Relaxed crystal structures

In2SnO2 (I4/mmm), relaxed in r2SCAN+rVV10:
{"group": "I4/mmm", "cell": {"a": 3.762, "c": 13.016}, "sites": [["In", "4e", 0, 0, 0.333], ["Sn", "2a", 0, 0, 0], ["O", "4d", 0, 0.5, 0.25]]}

In2SnO2 (Cmcm), relaxed in r2SCAN+rVV10:
{"group": "Cmcm", "cell": {"a": 14.347, "b": 4.707, "c": 5.527}, "sites": [["Sn", "4c", 0, 0.2355, 0.25], ["In", "8g", 0.1782, 0.7442, 0.25], ["O", "8e", 0.0909, 0, 0]]}

In2SnO2 (P3m1), relaxed in r2SCAN+rVV10:
{"group": "P3m1", "cell": {"a": 3.283, "c": 9.729}, "sites": [["In", "1a", 0, 0, 0], ["O", "1b", "1/3", "2/3", 0.109], ["O", "1c", "2/3", "1/3", 0.8833], ["In", "1b", "1/3", "2/3", 0.3412], ["Sn", "1c", "2/3", "1/3", 0.6606]]}

In2SnO2 (P-3), relaxed in r2SCAN+rVV10:
{"group": "P-3", "cell": {"a": 5.507, "c": 49.985}, "sites": [["In", "2d", "1/3", "2/3", 0.007], ["In", "2c", 0, 0, 0.0412], ["In", "2d", "2/3", "1/3", 0.0552], ["In", "2d", "1/3", "2/3", 0.0895], ["In", "2c", 0, 0, 0.1034], ["In", "2d", "2/3", "1/3", 0.1374], ["In", "2d", "1/3", "2/3", 0.1518], ["In", "2c", 0, 0, 0.1859], ["In", "2d", "2/3", "1/3", 0.1995], ["O", "6g", 0.3704, 0.3335, 0.0242], ["O", "6g", 0.2966, 0.0006, 0.0726], ["O", "6g", 0.0379, 0.6678, 0.1209], ["O", "6g", 0.9625, 0.3331, 0.1692], ["O", "6g", 0.701, -0.0028, 0.2177], ["In", "2d", "1/3", "2/3", 0.2372], ["In", "2c", 0, 0, 0.2486], ["In", "2d", "2/3", "1/3", 0.2693], ["Sn", "2d", "1/3", "2/3", 0.3045], ["Sn", "2c", 0, 0, 0.3108], ["Sn", "2d", "2/3", "1/3", 0.3272], ["In", "2d", "1/3", "2/3", 0.3686], ["In", "2c", 0, 0, 0.376], ["In", "2d", "2/3", "1/3", 0.3856], ["Sn", "2d", "1/3", "2/3", 0.4329], ["Sn", "2c", 0, 0, 0.4384], ["Sn", "2d", "2/3", "1/3", 0.4446], ["Sn", "2d", "1/3", "2/3", 0.4948], ["Sn", "1b", 0, 0, 0.5]]}

InSn (P6/mmm), relaxed in r2SCAN+rVV10:
{"group": "P6/mmm", "cell": {"a": 3.195, "c": 5.989}, "sites": [["In", "1a", 0, 0, 0], ["Sn", "1b", 0, 0, 0.5]]}

In2SnO2 (P-3), relaxed in r2SCAN+rVV10:
{"group": "P-3", "cell": {"a": 5.541, "c": 49.344}, "sites": [["In", "2d", "1/3", "2/3", 0.0072], ["In", "2c", 0, 0, 0.0414], ["In", "2d", "2/3", "1/3", 0.0557], ["In", "2d", "1/3", "2/3", 0.0897], ["In", "2c", 0, 0, 0.1045], ["In", "2d", "2/3", "1/3", 0.1371], ["In", "2d", "1/3", "2/3", 0.1532], ["In", "2c", 0, 0, 0.1903], ["In", "2d", "2/3", "1/3", 0.1978], ["O", "6g", 0.3703, 0.3334, 0.0243], ["O", "6g", 0.2964, 0.0009, 0.0729], ["O", "6g", 0.0386, 0.666, 0.1211], ["O", "6g", 0.9632, 0.3227, 0.1692], ["O", "6g", 0.7, 0.0172, 0.2185], ["Sn", "6g", 0.6664, 0.9941, 0.2585], ["Sn", "6g", 0.6666, 1.0002, 0.3223], ["In", "6g", 0.6665, 0, 0.3834], ["In", "2d", "1/3", "2/3", 0.4392], ["In", "2c", 0, 0, 0.439], ["In", "2d", "2/3", "1/3", 0.4391], ["Sn", "2d", "1/3", "2/3", 0.5], ["Sn", "1b", 0, 0, 0.5]]}

In2SnO2 (P-3), relaxed in r2SCAN+rVV10:
{"group": "P-3", "cell": {"a": 5.493, "c": 50.75}, "sites": [["In", "2d", "1/3", "2/3", 0.0068], ["In", "2c", 0, 0, 0.0408], ["In", "2d", "2/3", "1/3", 0.0545], ["In", "2d", "1/3", "2/3", 0.0884], ["In", "2c", 0, 0, 0.1021], ["In", "2d", "2/3", "1/3", 0.1358], ["In", "2d", "1/3", "2/3", 0.1499], ["In", "2c", 0, 0, 0.1837], ["In", "2d", "2/3", "1/3", 0.197], ["O", "6g", 0.3704, 0.3335, 0.0239], ["O", "6g", 0.2967, 0.0006, 0.0717], ["O", "6g", 0.0381, 0.6679, 0.1194], ["O", "6g", 0.9619, 0.3323, 0.167], ["O", "6g", 0.6902, -0.0134, 0.2143], ["Sn", "2d", "1/3", "2/3", 0.2338], ["In", "2c", 0, 0, 0.2476], ["In", "2d", "2/3", "1/3", 0.2732], ["In", "2d", "1/3", "2/3", 0.3112], ["In", "2c", 0, 0, 0.3127], ["In", "2d", "2/3", "1/3", 0.3309], ["Sn", "2d", "1/3", "2/3", 0.3722], ["Sn", "2c", 0, 0, 0.3782], ["In", "2d", "2/3", "1/3", 0.3876], ["Sn", "2d", "1/3", "2/3", 0.4352], ["Sn", "2c", 0, 0, 0.4388], ["Sn", "2d", "2/3", "1/3", 0.4449], ["Sn", "2d", "1/3", "2/3", 0.4956], ["Sn", "1b", 0, 0, 0.5]]}

In2SnO2 (I4/mmm), relaxed in r2SCAN+rVV10:
{"group": "I4/mmm", "cell": {"a": 3.903, "c": 208.686}, "sites": [["In", "4e", 0, 0, 0.0066], ["In", "4e", 0, 0, 0.4839], ["In", "4e", 0, 0, 0.4707], ["In", "4e", 0, 0, 0.0388], ["In", "4e", 0, 0, 0.052], ["In", "4e", 0, 0, 0.4385], ["In", "4e", 0, 0, 0.4253], ["In", "4e", 0, 0, 0.0842], ["In", "4e", 0, 0, 0.0975], ["In", "4e", 0, 0, 0.3931], ["In", "4e", 0, 0, 0.3798], ["In", "4e", 0, 0, 0.1297], ["In", "4e", 0, 0, 0.1429], ["In", "4e", 0, 0, 0.3476], ["In", "4e", 0, 0, 0.3344], ["In", "4e", 0, 0, 0.1751], ["O", "8g", 0, 0.5, 0.0114], ["O", "8g", 0, 0.5, 0.0341], ["O", "8g", 0, 0.5, 0.0568], ["O", "8g", 0, 0.5, 0.0795], ["O", "8g", 0, 0.5, 0.1022], ["O", "8g", 0, 0.5, 0.1249], ["O", "8g", 0, 0.5, 0.1476], ["O", "8g", 0, 0.5, 0.1704], ["Sn", "4e", 0, 0, 0.1886], ["Sn", "4e", 0, 0, 0.305], ["Sn", "4e", 0, 0, 0.2049], ["Sn", "4e", 0, 0, 0.2871], ["Sn", "4e", 0, 0, 0.2211], ["Sn", "4e", 0, 0, 0.271], ["Sn", "4e", 0, 0, 0.2379], ["Sn", "4e", 0, 0, 0.2542]]}

In2SnO2 (Pbcm), relaxed in r2SCAN+rVV10:
{"group": "Pbcm", "cell": {"a": 14.19, "b": 8.003, "c": 7.638}, "sites": [["Sn", "8e", 0.0772, 0.0863, 0.0648], ["In", "8e", 0.2639, 0.0005, 0.0002], ["O", "4c", 0.3323, 0.25, 0], ["O", "4c", 0.6741, 0.25, 0], ["O", "4d", 0.3394, -0.0003, 0.25], ["O", "4d", 0.3361, 0.5002, 0.25], ["In", "4d", 0.404, 0.2496, 0.25], ["In", "4d", 0.4015, 0.7501, 0.25]]}

In2SnO2 (Pbcm), relaxed in r2SCAN+rVV10:
{"group": "Pbcm", "cell": {"a": 28.268, "b": 7.967, "c": 7.642}, "sites": [["Sn", "8e", 0.0399, 0.5854, 0.0649], ["Sn", "8e", 0.1195, 0.0838, 0.0637], ["In", "8e", 0.2136, 0.0004, 0.0006], ["O", "4c", 0.248, 0.25, 0], ["O", "4c", 0.7546, 0.25, 0], ["O", "4d", 0.2516, -0.0006, 0.25], ["O", "4d", 0.2496, 0.5005, 0.25], ["In", "4d", 0.284, 0.2502, 0.25], ["In", "4d", 0.2832, 0.7496, 0.25], ["In", "4d", 0.3814, 0.2504, 0.25], ["In", "4d", 0.381, 0.7496, 0.25], ["O", "4c", 0.4184, 0.25, 0], ["O", "4c", 0.5821, 0.25, 0], ["O", "4d", 0.4141, -0.0004, 0.25], ["O", "4d", 0.4144, 0.5004, 0.25], ["In", "8e", 0.4512, -0.0003, 0.0002]]}

In2SnO2 (I4/mmm), relaxed in r2SCAN+rVV10:
{"group": "I4/mmm", "cell": {"a": 3.937, "c": 26.302}, "sites": [["In", "4e", 0, 0, 0.0525], ["In", "4e", 0, 0, 0.3736], ["Sn", "4e", 0, 0, 0.2673], ["O", "8g", 0, 0.5, 0.0896]]}
